Relaxed point defects in HgBe3Te4 (I-42m)

Each is one defect in a periodic cell, named by the atoms that it adds and removes. Nearby atoms may have rearranged, and its site needn't be the most stable one. Unless it was free, the lattice is the bulk crystal's, which may come from another functional.

One interstitial H atom (Be18HHg6Te24, charge +1), loosely relaxed in HSE06:
49
Lattice="2.936 -8.808 -5.8074 2.936 8.808 -5.8074 8.808 -2.936 5.8074" pbc="T T T"
Be 5.904 -2.903 -8.72
Be 8.89 0.005 -8.622
Te 4.541 -4.491 -7.397
Te 7.202 -1.281 -7.374
Te 4.55 1.374 -7.379
Be 5.897 -5.806 -5.891
Hg 2.944 -2.878 -5.796
Hg 8.823 -2.896 -5.803
Be 5.876 0.048 -5.819
Hg 2.938 2.992 -5.794
Hg 8.808 2.979 -5.755
H 3.612 -8.153 -4.737
Te 7.185 -4.52 -4.235
Te 13.031 -4.543 -4.202
Te 4.565 -1.274 -4.245
Te 10.422 -1.28 -4.231
Te 7.187 1.358 -4.233
Te 4.562 4.592 -4.236
Te 4.674 -7.039 -4.102
Be 8.819 -5.835 -2.91
Be 5.873 -2.885 -2.908
Be 11.734 -2.871 -2.899
Be 8.799 0.037 -2.91
Be 2.95 0.065 -2.948
Be 5.874 2.973 -2.912
Be 2.901 -5.758 -2.825
Te 10.09 -10.039 -1.634
Te 10.139 -4.224 -1.581
Te 1.668 -1.617 -1.638
Te 7.48 -1.575 -1.58
Te 4.267 1.641 -1.586
Te 10.131 1.645 -1.582
Te 7.478 4.296 -1.583
Te 7.511 -7.425 -1.531
Te 4.278 -4.195 -1.537
Hg 11.363 5.524 -0.447
Be 8.808 -8.778 0.02
Be 2.931 -2.894 0.019
Be 8.81 -2.898 -0.027
Hg 5.881 0.036 0
Be 8.787 2.951 -0.019
Te 10.144 -7.456 1.561
Te 7.503 -4.206 1.568
Te 4.248 -1.561 1.565
Te 10.13 -1.577 1.554
Te 7.484 1.651 1.564
Be 8.805 -5.864 2.867
Be 5.844 -2.9 2.864
Be 8.837 0.051 2.865

One interstitial H atom (Be18HHg6Te24, atomic moments summing to 0.6 μB), loosely relaxed in HSE06:
49
Lattice="2.936 -8.808 -5.8074 2.936 8.808 -5.8074 8.808 -2.936 5.8074" pbc="T T T"
Be 5.856 -2.913 -8.72
Te 4.538 -4.524 -7.374
Te 7.191 -1.28 -7.397
Te 4.559 1.362 -7.393
Be 5.909 -5.803 -5.83
Hg 2.945 -2.891 -5.798
Hg 8.828 -2.872 -5.817
Be 5.88 0.04 -5.83
H 3.663 -8.113 -4.869
Te 12.988 -4.587 -4.204
Te 7.228 -4.484 -4.239
Te 4.572 -1.273 -4.248
Te 10.441 -1.273 -4.236
Te 7.187 1.357 -4.242
Te 4.541 4.591 -4.243
Te 4.776 -6.932 -3.995
Be 8.82 -5.834 -2.902
Be 5.881 -2.885 -2.901
Be 11.739 -2.903 -2.91
Be 2.935 0.035 -2.931
Be 8.808 0.039 -2.914
Be 5.86 2.968 -2.914
Be 5.934 -8.768 -2.829
Be 2.937 -5.772 -2.837
Te 10.061 -10.075 -1.655
Te 1.638 -1.641 -1.663
Te 10.134 -4.221 -1.565
Te 7.484 -1.567 -1.574
Te 4.25 1.641 -1.577
Te 10.127 1.646 -1.583
Te 7.47 4.292 -1.59
Te 7.529 -7.438 -1.518
Te 4.268 -4.175 -1.524
Hg 11.505 5.672 -0.273
Be 8.84 -8.792 -0.002
Hg 5.867 -5.835 0.003
Be 2.901 -2.878 -0.006
Be 8.798 -2.905 -0.018
Hg 5.854 0.023 0.004
Hg 11.741 0.031 -0.008
Be 8.771 2.946 -0.022
Te 10.153 -7.48 1.556
Te 7.485 -4.216 1.559
Te 4.207 -1.565 1.559
Te 10.12 -1.587 1.562
Te 7.467 1.636 1.558
Be 8.804 -5.871 2.855
Be 5.826 -2.905 2.851
Be 8.802 0.029 2.886

One interstitial H atom (Be18HHg6Te24, charge -1), relaxed in HSE06:
49
Lattice="2.936 -8.808 -5.8074 2.936 8.808 -5.8074 8.808 -2.936 5.8074" pbc="T T T"
Be 8.802 0.029 -8.608
Te 7.203 -1.294 -7.392
Te 4.631 1.244 -7.449
Te 4.524 -4.503 -7.126
Hg 3.03 2.836 -5.966
Hg 8.758 -2.862 -5.813
Be 11.711 -0.059 -5.794
Be 5.96 -0.011 -5.815
Hg 8.821 2.967 -5.753
Be 5.825 5.889 -5.788
Be 5.912 -5.886 -5.737
Te 12.988 -4.524 -4.285
Te 4.522 4.49 -4.268
Te 4.573 -7.2 -4.208
Te 7.212 -4.532 -4.174
Te 4.589 -1.28 -4.188
Te 10.398 -1.317 -4.173
Te 7.191 1.341 -4.201
Be 2.331 5.211 -3.41
Be 2.962 -5.865 -2.908
Be 11.729 -2.951 -2.898
Be 5.868 -2.93 -2.855
Be 2.944 0.014 -2.861
Be 8.797 0.019 -2.864
Be 5.828 2.924 -2.898
Be 11.717 2.944 -2.864
Be 8.807 -5.84 -2.835
Be 8.747 5.89 -2.827
Te 10.043 -10.123 -1.577
Te 7.391 4.273 -1.593
Te 7.493 -7.451 -1.516
Te 4.246 -4.246 -1.531
Te 10.127 -4.228 -1.51
Te 1.579 -1.584 -1.536
Te 7.463 -1.585 -1.518
Te 4.254 1.616 -1.523
Te 10.104 1.627 -1.527
Hg 11.676 -11.643 -0.019
Be 8.797 -2.895 0.043
Be 8.704 3.011 -0.041
Hg 5.853 -0.005 0.094
Hg 11.657 -5.788 0.162
Te 10.084 -7.512 1.622
Te 7.482 -4.213 1.628
Te 4.206 -1.609 1.618
Te 10.197 -1.596 1.568
H 10.335 1.403 1.57
Te 7.452 1.702 1.577
Be 9.483 0.6 2.412
